Relaxed crystal structures

Cs2AuOH (P21/m), relaxed in r2SCAN+rVV10:
{"group": "P2_1/m", "cell": {"a": 7.066, "b": 4.523, "c": 9.493, "beta": 109.09}, "sites": [["Cs", "2e", 0.2006, 0.25, 0.3831], ["Cs", "2e", 0.2236, 0.25, 0.9603], ["Au", "2e", 0.6633, 0.25, 0.3016], ["O", "2e", 0.8008, 0.25, 0.8304], ["H", "2e", 0.6559, 0.25, 0.7895]]}

SiH2 (Cmcm), relaxed in r2SCAN+rVV10:
{"group": "Cmcm", "cell": {"a": 8.147, "b": 4.855, "c": 3.928}, "sites": [["Si", "4c", 0, 0.1324, 0.25], ["H", "8g", 0.147, 0.3145, 0.25]]}

SiH2 (Pnma), relaxed in r2SCAN+rVV10:
{"group": "Pnma", "cell": {"a": 4.832, "b": 3.919, "c": 8.204}, "sites": [["Si", "4c", 0.1318, 0.25, 0.013], ["H", "4c", 0.2708, 0.25, 0.1748], ["H", "4c", 0.3532, 0.25, 0.8865]]}

GeH2 (Cmcm), relaxed in r2SCAN+rVV10:
{"group": "Cmcm", "cell": {"a": 8.125, "b": 4.882, "c": 4.056}, "sites": [["Ge", "4c", 0, 0.1348, 0.25], ["H", "8g", 0.1511, 0.3217, 0.25]]}

Li3HS (Pm-3m), relaxed in r2SCAN+rVV10:
{"group": "Pm-3m", "cell": {"a": 3.781}, "sites": [["S", "1a", 0, 0, 0], ["H", "1b", 0.5, 0.5, 0.5], ["Li", "3c", 0, 0.5, 0.5]]}

Li3H2F (Immm), relaxed in r2SCAN+rVV10:
{"group": "Immm", "cell": {"a": 2.822, "b": 8.502, "c": 4.001}, "sites": [["F", "2a", 0, 0, 0], ["H", "4g", 0, 0.3327, 0], ["Li", "2c", 0.5, 0.5, 0], ["Li", "4h", 0, 0.336, 0.5]]}

BPH4 (Amm2), relaxed in r2SCAN+rVV10:
{"group": "Amm2", "cell": {"a": 3.234, "b": 7.97, "c": 4.651}, "sites": [["B", "2a", 0, 0, 0.117], ["P", "2b", 0.5, 0, 0.8903], ["H", "4d", 0, 0.1257, 0.2624], ["H", "4e", 0.5, 0.135, 0.6953]]}

BAsH4 (Amm2), relaxed in r2SCAN+rVV10:
{"group": "Amm2", "cell": {"a": 3.419, "b": 8.028, "c": 4.712}, "sites": [["B", "2a", 0, 0, 0.12], ["As", "2b", 0.5, 0, 0.8836], ["H", "4d", 0, 0.1255, 0.26], ["H", "4e", 0.5, 0.1421, 0.6775]]}

SiH2 (C2/m), relaxed in r2SCAN+rVV10:
{"group": "C2/m", "cell": {"a": 8.253, "b": 3.913, "c": 4.845, "beta": 90.28}, "sites": [["Si", "4i", 0.2644, 0, 0.1315], ["H", "4i", 0.4268, 0, 0.2665], ["H", "4i", 0.1407, 0, 0.3546]]}
